Relaxed structures: Cmcm Pd3Te2(110) on P-3m1 BaMg2Sb2(0001)

3 cells of Pd3Te2(110) on 8 of BaMg2Sb2(0001), with [001] along [1-100]; the film is strained by +3.8% and −4.0% in the plane and +0.2% along its normal. The learned potential PET-MAD placed the film on the substrate, for up to three pairs of terminations. DFT then relaxed up to 6 Å on each side of the interface, with the rest of the substrate held and the rest of the film rigid, and the same atoms of each slab alone.

The interface (24 Ba, 48 Mg, 72 Pd, 48 Sb and 48 Te atoms), relaxed in r2SCAN+rVV10:
240
Lattice="0 8.2721 0 -19.1035 0 0 0 0 51.2" pbc="T T F"
Mg -16.72 1.381 6.582
Mg -11.944 1.381 6.582
Mg -7.168 1.381 6.582
Mg -2.392 1.381 6.582
Mg -14.332 5.517 6.582
Mg -9.556 5.517 6.582
Mg -4.78 5.517 6.582
Mg -0.004 5.517 6.582
Sb -14.33 2.758 7.115
Sb -9.554 2.758 7.115
Sb -4.778 2.758 7.115
Sb -0.002 2.758 7.115
Sb -16.718 6.894 7.115
Sb -11.942 6.894 7.115
Sb -7.166 6.894 7.115
Sb -2.39 6.894 7.115
Ba -14.326 0.003 9.42
Ba -9.55 0.003 9.42
Ba -4.775 0.003 9.42
Ba 0.001 0.003 9.42
Ba -16.714 4.139 9.42
Ba -11.938 4.139 9.42
Ba -7.162 4.139 9.42
Ba -2.387 4.139 9.42
Sb -16.716 1.379 11.602
Sb -11.94 1.379 11.602
Sb -7.164 1.379 11.602
Sb -2.388 1.379 11.602
Sb -14.328 5.515 11.602
Sb -9.552 5.515 11.602
Sb -4.776 5.515 11.602
Sb 0 5.515 11.602
Mg -14.328 2.757 12.48
Mg -9.552 2.757 12.48
Mg -4.776 2.757 12.48
Mg 0 2.757 12.48
Mg -16.716 6.893 12.48
Mg -11.94 6.893 12.48
Mg -7.164 6.893 12.48
Mg -2.388 6.893 12.48
Mg -16.716 1.379 14.498
Mg -11.94 1.379 14.498
Mg -7.164 1.379 14.498
Mg -2.388 1.379 14.498
Mg -14.328 5.515 14.498
Mg -9.552 5.515 14.498
Mg -4.776 5.515 14.498
Mg 0 5.515 14.498
Sb -14.328 2.757 15.376
Sb -9.552 2.757 15.376
Sb -4.776 2.757 15.376
Sb 0 2.757 15.376
Sb -16.716 6.893 15.376
Sb -11.94 6.893 15.376
Sb -7.164 6.893 15.376
Sb -2.388 6.893 15.376
Ba -14.328 0 17.563
Ba -9.552 0 17.563
Ba -4.776 0 17.563
Ba 0 0 17.563
Ba -16.716 4.136 17.563
Ba -11.94 4.136 17.563
Ba -7.164 4.136 17.563
Ba -2.388 4.136 17.563
Sb -16.716 1.379 19.751
Sb -11.94 1.379 19.751
Sb -7.164 1.379 19.751
Sb -2.388 1.379 19.751
Sb -14.328 5.515 19.751
Sb -9.552 5.515 19.751
Sb -4.776 5.515 19.751
Sb 0 5.515 19.751
Mg -14.328 2.757 20.629
Mg -9.552 2.757 20.629
Mg -4.776 2.757 20.629
Mg 0 2.757 20.629
Mg -16.716 6.893 20.629
Mg -11.94 6.893 20.629
Mg -7.164 6.893 20.629
Mg -2.388 6.893 20.629
Mg -16.716 1.379 22.647
Mg -11.94 1.379 22.647
Mg -7.164 1.379 22.647
Mg -2.388 1.379 22.647
Mg -14.328 5.515 22.647
Mg -9.552 5.515 22.647
Mg -4.776 5.515 22.647
Mg 0 5.515 22.647
Sb -14.328 2.757 23.525
Sb -9.552 2.757 23.525
Sb -4.776 2.757 23.525
Sb 0 2.757 23.525
Sb -16.716 6.893 23.525
Sb -11.94 6.893 23.525
Sb -7.164 6.893 23.525
Sb -2.388 6.893 23.525
Ba -14.355 0.042 25.712
Ba -9.51 0.038 25.749
Ba -0.026 0.016 25.676
Ba -16.729 4.12 25.687
Ba -7.17 4.118 25.725
Ba -2.41 4.11 25.662
Ba -11.921 4.163 25.724
Ba -4.8 8.211 25.758
Sb -0.025 5.524 27.682
Sb -4.763 5.394 27.819
Sb -9.527 5.569 27.815
Sb -16.815 1.387 27.921
Sb -2.47 1.361 27.924
Sb -14.352 5.597 27.903
Sb -11.924 1.445 27.952
Sb -7.089 1.438 28.232
Mg -0.028 2.821 28.622
Mg -16.852 6.918 28.643
Mg -14.431 2.651 28.658
Mg -2.414 6.738 28.722
Mg -7.041 6.782 28.826
Mg -11.861 6.939 28.766
Mg -9.729 2.913 29.001
Mg -4.624 2.842 29.246
Pd -11.245 0.996 30.581
Te -8.514 0.523 30.693
Te -1.338 0.576 30.713
Te -1.488 4.272 30.739
Te -14.042 0.486 30.809
Te -14.305 4.513 30.778
Te -7.907 4.533 30.752
Te -5.053 6.691 31.292
Te -17.469 6.577 31.435
Te -11.092 6.456 31.522
Pd -2.451 6.599 31.487
Pd -10.271 3.832 31.677
Pd -3.959 4.099 31.74
Pd -3.88 0.808 31.792
Pd -16.564 0.78 32.025
Pd -16.63 4.021 31.979
Pd -15.015 6.592 32.388
Pd -8.643 6.559 32.425
Pd -8.044 2.415 32.569
Pd -14.363 2.426 32.69
Pd -1.744 2.422 32.678
Pd -0.102 5.095 32.889
Pd -12.738 4.926 33.04
Pd -6.357 5.03 32.987
Pd -12.674 7.99 33.028
Pd -0.037 8.042 32.995
Te -5.459 2.42 33.11
Pd -6.366 8.123 33.092
Te -11.774 2.339 33.193
Te -18.243 2.399 33.264
Te -8.797 0.254 34.348
Te -15.176 0.259 34.373
Te -2.432 0.281 34.375
Te -15.156 4.418 34.385
Te -8.771 4.404 34.373
Te -2.423 4.455 34.392
Te -18.532 6.48 35.192
Te -12.146 6.505 35.231
Te -5.774 6.513 35.218
Pd -11.264 0.879 35.419
Pd -4.907 0.917 35.437
Pd -11.273 3.87 35.447
Pd -4.928 3.88 35.403
Pd -17.632 0.861 35.468
Pd -17.641 3.883 35.477
Pd -16.044 6.498 36.02
Pd -9.676 6.498 36.02
Pd -3.308 6.498 36.02
Pd -15.314 2.364 36.246
Pd -8.946 2.364 36.246
Pd -2.578 2.364 36.246
Pd -13.774 4.963 36.747
Pd -7.406 4.963 36.747
Pd -1.038 4.963 36.747
Pd -13.774 8.041 36.748
Pd -7.406 8.041 36.748
Pd -1.038 8.041 36.748
Te -12.818 2.364 37.04
Te -6.451 2.364 37.04
Te -0.083 2.364 37.04
Te -16.221 0.299 37.988
Te -9.853 0.299 37.988
Te -3.485 0.299 37.988
Te -16.223 4.431 37.987
Te -9.856 4.431 37.987
Te -3.488 4.431 37.987
Te -13.257 6.502 38.935
Te -6.89 6.502 38.935
Te -0.522 6.502 38.935
Pd -18.666 0.828 39.228
Pd -12.299 0.828 39.228
Pd -5.931 0.828 39.228
Pd -18.668 3.897 39.231
Pd -12.3 3.897 39.231
Pd -5.932 3.897 39.231
Pd -17.125 6.496 39.739
Pd -10.758 6.496 39.739
Pd -4.39 6.496 39.739
Pd -16.375 2.361 39.943
Pd -10.007 2.361 39.943
Pd -3.639 2.361 39.943
Pd -14.812 5.004 40.521
Pd -8.444 5.004 40.521
Pd -2.076 5.004 40.521
Pd -14.811 7.992 40.526
Pd -8.443 7.992 40.526
Pd -2.075 7.992 40.526
Te -13.881 2.36 40.771
Te -7.513 2.36 40.771
Te -1.146 2.36 40.771
Te -17.305 0.312 41.648
Te -10.937 0.312 41.648
Te -4.569 0.312 41.648
Te -17.302 4.406 41.651
Te -10.935 4.406 41.651
Te -4.567 4.406 41.651
Te -14.083 6.487 42.798
Te -7.715 6.487 42.798
Te -1.348 6.487 42.798
Pd -13.182 0.89 42.953
Pd -6.814 0.89 42.953
Pd -0.446 0.89 42.953
Pd -13.182 3.821 42.957
Pd -6.814 3.821 42.957
Pd -0.446 3.821 42.957
Pd -17.882 6.493 43.17
Pd -11.514 6.493 43.17
Pd -5.146 6.493 43.17
Pd -17.174 2.355 43.355
Pd -10.806 2.355 43.355
Pd -4.438 2.355 43.355
Pd -15.731 4.731 43.694
Pd -9.363 4.731 43.694
Pd -2.995 4.731 43.694
Pd -15.726 8.247 43.685
Pd -9.358 8.247 43.685
Pd -2.99 8.247 43.685
Te -14.828 2.353 44.606
Te -8.46 2.353 44.606
Te -2.093 2.353 44.606

The strained slab of Cmcm Pd3Te2(110) alone (72 Pd and 48 Te atoms), relaxed in r2SCAN+rVV10:
120
Lattice="0 8.2721 0 -19.1035 0 0 0 0 26.88" pbc="T T F"
Te -14.389 0.371 6.535
Te -8.021 0.37 6.535
Te -1.653 0.371 6.535
Te -14.388 4.299 6.536
Te -8.021 4.3 6.536
Te -1.652 4.299 6.536
Te -17.74 6.471 6.999
Te -11.372 6.471 6.999
Te -5.004 6.471 6.999
Pd -16.71 0.553 7.837
Pd -10.343 0.554 7.837
Pd -3.975 0.553 7.837
Pd -16.71 4.118 7.838
Pd -10.343 4.117 7.837
Pd -3.974 4.118 7.838
Pd -15.22 6.471 7.78
Pd -8.852 6.471 7.783
Pd -2.484 6.471 7.78
Pd -14.547 2.335 8.343
Pd -8.179 2.335 8.343
Pd -1.812 2.335 8.344
Pd -12.901 4.992 8.683
Pd -6.533 4.992 8.684
Pd -0.165 4.992 8.683
Pd -12.901 7.952 8.683
Pd -6.533 7.952 8.683
Pd -0.165 7.952 8.683
Te -18.335 2.335 8.929
Te -11.968 2.336 8.929
Te -5.6 2.336 8.929
Te -15.25 0.258 10.154
Te -8.882 0.258 10.154
Te -2.514 0.258 10.154
Te -15.248 4.411 10.154
Te -8.881 4.411 10.154
Te -2.513 4.411 10.154
Te -18.607 6.472 10.938
Te -12.24 6.472 10.937
Te -5.872 6.472 10.938
Pd -17.741 0.849 11.154
Pd -11.373 0.849 11.154
Pd -5.005 0.849 11.154
Pd -17.742 3.822 11.153
Pd -11.374 3.822 11.154
Pd -5.006 3.822 11.153
Pd -16.132 6.469 11.783
Pd -9.764 6.469 11.783
Pd -3.396 6.469 11.783
Pd -15.402 2.336 12.01
Pd -9.034 2.336 12.01
Pd -2.666 2.336 12.01
Pd -13.861 4.934 12.511
Pd -7.494 4.934 12.511
Pd -1.126 4.934 12.511
Pd -13.862 8.012 12.511
Pd -7.494 8.012 12.511
Pd -1.126 8.012 12.511
Te -12.906 2.335 12.804
Te -6.538 2.335 12.804
Te -0.171 2.335 12.804
Te -16.308 0.27 13.751
Te -9.941 0.27 13.751
Te -3.573 0.27 13.751
Te -16.311 4.402 13.75
Te -9.943 4.402 13.75
Te -3.576 4.402 13.75
Te -13.345 6.473 14.698
Te -6.977 6.473 14.698
Te -0.61 6.473 14.698
Pd -18.754 0.799 14.991
Pd -12.386 0.799 14.991
Pd -6.019 0.799 14.991
Pd -18.756 3.868 14.994
Pd -12.388 3.868 14.994
Pd -6.02 3.868 14.994
Pd -17.213 6.467 15.503
Pd -10.845 6.467 15.503
Pd -4.478 6.467 15.503
Pd -16.463 2.332 15.706
Pd -10.095 2.332 15.706
Pd -3.727 2.332 15.706
Pd -14.9 4.975 16.284
Pd -8.532 4.975 16.284
Pd -2.164 4.975 16.284
Pd -14.899 7.964 16.289
Pd -8.531 7.964 16.289
Pd -2.163 7.964 16.289
Te -13.969 2.331 16.534
Te -7.601 2.331 16.534
Te -1.233 2.331 16.534
Te -17.392 0.283 17.411
Te -11.024 0.283 17.411
Te -4.657 0.283 17.411
Te -17.39 4.377 17.414
Te -11.022 4.377 17.414
Te -4.655 4.377 17.414
Te -14.171 6.459 18.561
Te -7.803 6.459 18.561
Te -1.435 6.459 18.561
Pd -13.27 0.861 18.716
Pd -6.902 0.861 18.716
Pd -0.534 0.861 18.716
Pd -13.27 3.792 18.721
Pd -6.902 3.792 18.721
Pd -0.534 3.792 18.721
Pd -17.969 6.465 18.933
Pd -11.602 6.465 18.933
Pd -5.234 6.465 18.933
Pd -17.261 2.326 19.119
Pd -10.894 2.326 19.119
Pd -4.526 2.326 19.119
Pd -15.813 8.218 19.448
Pd -9.446 8.218 19.448
Pd -3.078 8.218 19.448
Pd -15.819 4.702 19.458
Pd -9.451 4.702 19.458
Pd -3.083 4.702 19.458
Te -14.916 2.325 20.369
Te -8.548 2.325 20.369
Te -2.18 2.325 20.369
